Relaxed point defects in AgPS (Pnma)

Each is one defect in a periodic cell, named by the atoms that it adds and removes. Nearby atoms may have rearranged, and its site needn't be the most stable one. Unless it was free, the lattice is the bulk crystal's, which may come from another functional.

One interstitial Rh atom (Ag24P24RhS24, charge +3), loosely relaxed in r2SCAN:
73
Lattice="0 0 -11.7556 -11.9916 0 0 0 10.6242 -5.8778" pbc="T T T"
S -7.869 8.054 -16.144
P -0.012 8.014 -15.443
Ag -4.22 7.966 -15.209
Ag -7.678 6.253 -14.246
Ag -7.829 9.531 -14.092
P -0.023 6.265 -13.974
P -0.051 9.755 -13.879
S -4.075 6.137 -13.351
S -4.108 9.679 -13.289
S -9.921 2.896 -13.242
S -10.079 6.372 -13.242
S -10.138 9.832 -13.082
P -5.843 2.61 -12.554
P -5.97 6.184 -12.553
P -6.019 9.693 -12.505
Ag -1.729 6.185 -12.265
Ag -1.656 2.662 -12.206
Ag -1.779 9.727 -12.214
Ag -10.54 4.854 -11.328
Ag -10.563 0.265 -11.169
Rh -9.064 2.519 -11.21
Ag -10.269 8.009 -11.226
P -5.836 0.846 -11.067
P -5.904 4.395 -11.075
P -5.943 7.918 -11.032
S -7.913 4.289 -10.41
S -1.87 7.949 -10.355
S -7.82 0.863 -10.328
S -1.908 0.895 -10.333
S -1.927 4.427 -10.332
S -7.873 7.8 -10.261
P -0.044 4.489 -9.502
P -11.97 7.984 -9.536
P -0.056 0.906 -9.448
Ag -4.227 7.912 -9.354
Ag -4.24 0.816 -9.287
Ag -4.29 4.57 -9.313
Ag -7.623 9.577 -8.37
Ag -7.837 2.654 -8.342
Ag -7.802 6.36 -8.2
P -0.004 9.783 -8.096
P -0.016 2.716 -8.029
P -0.042 6.265 -8.018
S -4.15 2.658 -7.506
S -4.045 9.725 -7.499
S -4.095 6.214 -7.399
S -10.033 9.813 -7.371
S -10.114 2.717 -7.226
S -10.127 6.219 -7.209
P -6.033 2.637 -6.668
P -5.926 9.683 -6.668
P -6.001 6.184 -6.606
Ag -1.803 2.682 -6.405
Ag -1.712 9.799 -6.403
Ag -1.767 6.192 -6.342
Ag -10.281 7.996 -5.386
Ag -10.192 0.974 -5.31
Ag -10.204 4.437 -5.299
P -5.965 0.852 -5.18
P -5.967 4.392 -5.161
P -5.931 7.957 -5.136
S -1.83 0.923 -4.48
S -1.843 4.41 -4.468
S -1.896 8.003 -4.52
S -7.846 0.796 -4.322
S -7.844 4.42 -4.301
P -11.929 0.926 -3.662
P -11.946 4.453 -3.65
Ag -4.212 0.881 -3.53
Ag -4.215 4.388 -3.508
Ag -7.547 2.549 -2.488
P -11.942 2.693 -2.119
S -3.959 2.617 -1.594

One interstitial Rh atom (Ag24P24RhS24, charge +1), loosely relaxed in r2SCAN:
73
Lattice="0 0 -11.7556 -11.9916 0 0 0 10.6242 -5.8778" pbc="T T T"
S -7.863 8.006 -16.128
P -11.954 7.954 -15.423
Ag -4.232 7.882 -15.233
Ag -7.67 6.386 -14.145
Ag -7.812 9.666 -14.118
P -11.958 6.195 -13.953
P -0.014 9.739 -13.942
S -10.048 6.2 -13.163
S -4.032 6.219 -13.247
S -4.11 9.628 -13.232
S -10.134 9.768 -13.073
S -10.199 2.657 -13.015
P -6.181 3.103 -12.831
P -5.943 6.403 -12.466
P -6.032 9.798 -12.471
Ag -1.716 9.733 -12.256
Ag -1.802 2.703 -12.239
Ag -1.654 6.174 -12.248
Rh -4.696 2.336 -11.262
Ag -10.208 0.75 -11.191
Ag -10.23 4.531 -11.186
Ag -10.231 7.909 -11.229
P -5.974 4.538 -11.138
P -5.952 8.099 -10.988
P -5.875 0.563 -10.796
S -1.883 0.852 -10.369
S -1.857 7.948 -10.36
S -7.844 4.371 -10.254
S -1.916 4.425 -10.33
S -7.804 0.823 -10.175
S -7.864 7.907 -10.216
P -11.96 0.874 -9.55
P -11.983 4.423 -9.55
P -11.951 7.949 -9.547
Ag -4.357 4.339 -9.264
Ag -4.212 8.189 -9.324
Ag -4.161 0.771 -9.08
Ag -7.645 2.63 -8.331
Ag -7.811 6.145 -8.302
Ag -7.649 9.592 -8.278
P -11.961 2.654 -8.086
P -0.023 6.204 -8.059
P -11.944 9.735 -8.074
S -4.162 6.245 -7.536
S -10.043 2.661 -7.317
S -4.059 2.666 -7.304
S -10.031 9.741 -7.29
S -4.023 9.822 -7.332
S -10.134 6.181 -7.209
P -6.04 6.163 -6.658
P -5.999 2.673 -6.569
P -5.946 9.639 -6.578
Ag -1.832 6.237 -6.459
Ag -1.641 2.611 -6.38
Ag -1.632 9.675 -6.373
Ag -10.256 8.002 -5.366
Ag -10.22 0.998 -5.323
Ag -10.23 4.312 -5.341
P -5.955 7.873 -5.159
P -5.977 0.923 -5.117
P -5.977 4.451 -5.143
S -1.865 0.86 -4.482
S -1.831 4.42 -4.548
S -1.861 7.94 -4.482
S -7.869 0.818 -4.282
S -7.87 4.534 -4.315
P -11.963 0.884 -3.656
P -11.955 4.407 -3.664
Ag -4.143 4.764 -3.588
Ag -4.222 0.745 -3.484
Ag -8.042 2.684 -2.542
P -0.056 2.65 -2.177
S -4.287 2.76 -1.842

One interstitial Rh atom (Ag24P24RhS24, charge -1), loosely relaxed in r2SCAN:
73
Lattice="0 0 -11.7556 -11.9916 0 0 0 10.6242 -5.8778" pbc="T T T"
S -7.894 7.979 -16.103
P -11.937 7.825 -15.478
Ag -4.2 8.009 -15.271
Ag -7.858 6.191 -14.164
Ag -7.747 9.696 -14.169
P -0.064 6.135 -14.038
P -11.98 9.484 -13.999
S -4.208 6.202 -13.378
S -4.104 9.741 -13.313
S -10.189 6.153 -13.157
S -10.087 9.649 -13.154
P -6.02 2.647 -12.508
P -6.086 6.197 -12.522
Ag -1.834 6.609 -12.474
P -6.008 9.738 -12.51
Ag -1.747 2.546 -12.302
Ag -1.706 9.626 -12.307
Ag -10.225 4.18 -11.257
Ag -10.194 0.718 -11.237
Ag -10.356 7.978 -11.214
P -5.978 0.89 -11.028
P -6.024 4.427 -11.026
P -6.029 7.968 -11.032
S -2.046 4.708 -10.704
S -1.965 8.02 -10.281
S -7.866 0.893 -10.199
S -7.913 4.423 -10.193
S -7.934 7.958 -10.23
S -1.864 0.915 -10.12
P -0.085 5.11 -9.95
Rh -0.709 2.989 -9.648
P -0.053 8.181 -9.49
P -11.779 0.765 -9.421
Ag -4.23 4.506 -9.402
Ag -4.306 0.927 -9.325
Ag -4.339 8.063 -9.331
Ag -7.67 2.626 -8.291
Ag -7.774 6.208 -8.284
Ag -7.738 9.686 -8.287
P -0.137 6.392 -8.136
P -0.033 9.891 -8.045
P -11.768 2.192 -7.789
S -4.15 6.204 -7.47
S -4.019 2.689 -7.444
S -10.208 6.074 -7.415
S -4.078 9.729 -7.376
S -10.112 9.622 -7.283
S -9.856 2.59 -7.071
P -5.924 2.656 -6.643
P -6.031 6.19 -6.622
P -6.001 9.728 -6.615
Ag -1.686 2.527 -6.37
Ag -1.807 6.266 -6.411
Ag -1.699 10.071 -6.311
Ag -10.245 4.438 -5.364
Ag -10.232 7.737 -5.43
Ag -10.192 0.717 -5.314
P -5.922 0.874 -5.146
P -5.951 4.433 -5.146
P -5.983 7.972 -5.139
S -1.862 4.397 -4.585
S -1.845 8.058 -4.551
S -1.865 0.785 -4.471
S -7.806 0.872 -4.305
S -7.854 4.426 -4.335
P -11.95 0.908 -3.691
P -11.973 4.385 -3.707
Ag -4.178 4.422 -3.51
Ag -4.21 0.859 -3.449
Ag -7.737 2.648 -2.43
P -0.026 2.645 -2.256
S -4.112 2.659 -1.562
S -10.12 2.546 -1.433

One interstitial Rh atom (Ag24P24RhS24, atomic moments summing to 0.7 μB), loosely relaxed in r2SCAN:
73
Lattice="0 0 -11.7556 -11.9916 0 0 0 10.6242 -5.8778" pbc="T T T"
S -7.873 7.986 -16.115
P -11.963 7.964 -15.425
Ag -4.254 7.859 -15.234
Ag -7.641 6.333 -14.15
Ag -7.807 9.631 -14.093
P -11.959 6.204 -13.954
P -0.014 9.74 -13.933
S -10.046 6.205 -13.173
S -4.033 6.21 -13.229
S -4.113 9.607 -13.237
S -10.14 9.754 -13.052
S -10.202 2.663 -13.024
P -6.126 3.086 -12.908
P -6.031 9.765 -12.465
P -5.945 6.359 -12.437
Ag -1.89 2.705 -12.291
Ag -1.657 6.218 -12.251
Ag -1.73 9.705 -12.255
Rh -4.745 2.369 -11.256
Ag -10.205 0.762 -11.183
Ag -10.197 4.539 -11.187
P -5.938 4.462 -11.151
Ag -10.25 7.892 -11.212
P -5.967 8.083 -10.983
P -5.942 0.611 -10.789
S -1.869 0.881 -10.354
S -1.857 4.431 -10.355
S -7.821 4.356 -10.268
S -1.881 7.948 -10.326
S -7.88 7.907 -10.2
S -7.872 0.81 -10.104
P -11.953 0.875 -9.536
P -11.947 4.431 -9.543
P -11.968 7.953 -9.532
Ag -4.263 4.37 -9.291
Ag -4.257 8.238 -9.293
Ag -4.152 0.727 -9.126
Ag -7.636 2.649 -8.321
Ag -7.795 6.103 -8.318
Ag -7.652 9.612 -8.277
P -11.942 2.661 -8.074
P -11.959 9.743 -8.066
P -0.005 6.201 -8.048
S -4.152 6.263 -7.539
S -4.047 2.647 -7.334
S -10.031 2.668 -7.287
S -10.046 9.754 -7.287
S -4.064 9.862 -7.3
S -10.116 6.198 -7.199
P -6.035 6.152 -6.666
P -5.979 2.662 -6.585
Ag -1.827 6.235 -6.459
P -5.984 9.657 -6.541
Ag -1.651 2.63 -6.39
Ag -1.66 9.727 -6.369
Ag -10.249 8.017 -5.35
Ag -10.232 0.99 -5.317
Ag -10.213 4.332 -5.32
P -5.961 4.451 -5.171
P -5.975 7.863 -5.17
P -5.972 0.911 -5.138
S -1.862 0.86 -4.495
S -1.825 4.428 -4.544
S -1.869 7.953 -4.485
S -7.871 0.811 -4.316
S -7.85 4.516 -4.332
P -11.969 0.888 -3.653
P -11.952 4.413 -3.662
Ag -4.166 4.792 -3.599
Ag -4.234 0.757 -3.497
Ag -8.035 2.625 -2.539
P -0.068 2.659 -2.166
S -4.194 2.779 -1.906

One interstitial Rh atom (Ag24P24RhS24, charge +2, atomic moments summing to 0.8 μB), loosely relaxed in r2SCAN:
73
Lattice="0 0 -11.7556 -11.9916 0 0 0 10.6242 -5.8778" pbc="T T T"
S -7.871 8.087 -16.11
P -0.02 8.012 -15.438
Ag -4.223 7.947 -15.211
Ag -7.677 6.263 -14.224
Ag -7.816 9.564 -14.063
P -0.034 6.246 -13.999
P -0.046 9.747 -13.882
S -4.071 6.128 -13.351
S -10.094 6.311 -13.252
S -4.106 9.668 -13.286
S -10.137 9.804 -13.067
P -5.821 2.616 -12.521
P -5.958 6.183 -12.534
P -6.006 9.705 -12.479
Ag -1.724 6.185 -12.277
Ag -1.627 2.674 -12.193
Ag -1.776 9.719 -12.231
Rh -8.906 2.561 -11.397
Ag -10.571 4.781 -11.36
Ag -10.511 0.329 -11.181
Ag -10.279 7.952 -11.231
P -5.834 0.851 -11.05
P -5.901 4.415 -11.055
P -5.965 7.925 -11.022
S -7.913 4.311 -10.393
S -1.884 7.935 -10.365
S -7.816 0.915 -10.319
S -1.897 0.897 -10.319
S -1.922 4.426 -10.325
S -7.888 7.794 -10.234
P -0.035 4.47 -9.497
P -11.987 7.982 -9.539
P -0.034 0.888 -9.449
Ag -4.239 7.92 -9.356
Ag -4.223 0.806 -9.286
Ag -4.273 4.53 -9.309
Ag -7.619 9.587 -8.351
Ag -7.799 2.691 -8.311
Ag -7.816 6.365 -8.163
P -0.008 9.781 -8.104
P -11.988 2.701 -8.026
P -0.035 6.256 -8.026
S -4.135 2.646 -7.484
S -4.043 9.729 -7.504
S -4.107 6.214 -7.4
S -10.046 9.782 -7.376
S -10.09 2.699 -7.226
S -10.139 6.214 -7.178
P -5.915 9.696 -6.654
P -6.019 2.639 -6.643
P -6.002 6.185 -6.587
Ag -1.788 2.699 -6.425
Ag -1.764 6.238 -6.373
Ag -1.716 9.825 -6.408
Ag -10.275 8.031 -5.363
Ag -10.213 0.957 -5.303
Ag -10.221 4.399 -5.289
P -5.981 0.868 -5.16
P -5.983 4.403 -5.145
P -5.943 7.966 -5.13
S -1.869 0.909 -4.516
S -1.897 4.436 -4.514
S -1.9 8.022 -4.521
S -7.861 0.809 -4.299
S -7.862 4.43 -4.283
P -11.978 0.92 -3.684
P -0.012 4.446 -3.688
Ag -4.226 0.932 -3.513
Ag -4.236 4.357 -3.49
Ag -7.493 2.574 -2.471
P -0.004 2.701 -2.18
S -3.927 2.615 -1.566
S -9.955 2.803 -1.615
